Relaxed structures: WTe2 on MoSTe

In the stack, the two sheets are strained by up to about 3% to share a cell.

The stack (Mo13S13Te37W12), relaxed in r2SCAN+rVV10:
75
Lattice="12.1808 0 0 -6.0904 10.5489 0 0 0 24.9087" pbc="T T F"
S 7.027 0.27 7.007
S 3.748 1.082 7.008
S 0.468 1.894 7.008
S 9.37 2.705 7.008
S 6.091 3.516 7.008
S 2.81 4.328 7.008
S -0.468 5.141 7.007
S 8.434 5.951 7.007
S 5.153 6.762 7.008
S 1.872 7.573 7.007
S -1.405 8.384 7.007
S -4.684 9.196 7.007
S 4.215 10.008 7.007
Mo -0.001 0 8.467
Mo 8.901 0.811 8.469
Mo 5.622 1.623 8.47
Mo 2.342 2.435 8.469
Mo -0.938 3.246 8.469
Mo 7.965 4.057 8.47
Mo 4.685 4.868 8.47
Mo 1.405 5.68 8.47
Mo -1.873 6.492 8.469
Mo 7.028 7.303 8.467
Mo 3.748 8.113 8.468
Mo 0.469 8.926 8.47
Mo -2.81 9.739 8.468
Te 0.464 1.893 10.349
Te 5.157 6.76 10.349
Te -4.684 9.198 10.344
Te 4.216 10.004 10.347
Te 7.027 0.269 10.354
Te 3.745 1.085 10.351
Te 9.369 2.703 10.353
Te 6.091 3.517 10.355
Te 2.81 4.328 10.354
Te -0.469 5.14 10.354
Te 8.437 5.953 10.351
Te 1.875 7.571 10.353
Te -1.404 8.388 10.351
Te 4.373 0.168 14.3
Te 10.461 0.174 14.303
Te 1.33 1.928 14.302
Te 7.415 1.929 14.297
Te -1.719 3.687 14.298
Te 4.371 3.686 14.298
Te 1.326 5.445 14.296
Te 7.412 5.442 14.3
Te -1.721 7.199 14.299
Te 4.367 7.205 14.301
Te -4.766 8.959 14.306
Te 1.324 8.963 14.298
W 0.311 0.171 16.111
W 6.402 0.17 16.109
W 3.356 1.928 16.11
W 9.445 1.93 16.11
W 0.31 3.686 16.109
W 6.4 3.685 16.11
W -2.735 5.444 16.109
W 3.355 5.445 16.109
W 0.31 7.203 16.108
W 6.399 7.202 16.111
W -2.734 8.959 16.11
W 3.354 8.961 16.11
Te 4.37 0.17 17.919
Te 10.461 0.17 17.919
Te 1.325 1.928 17.92
Te 7.416 1.928 17.919
Te -1.72 3.686 17.919
Te 4.37 3.686 17.919
Te 1.325 5.444 17.919
Te 7.416 5.445 17.919
Te -1.72 7.203 17.919
Te 4.37 7.203 17.92
Te -4.765 8.961 17.92
Te 1.325 8.961 17.919
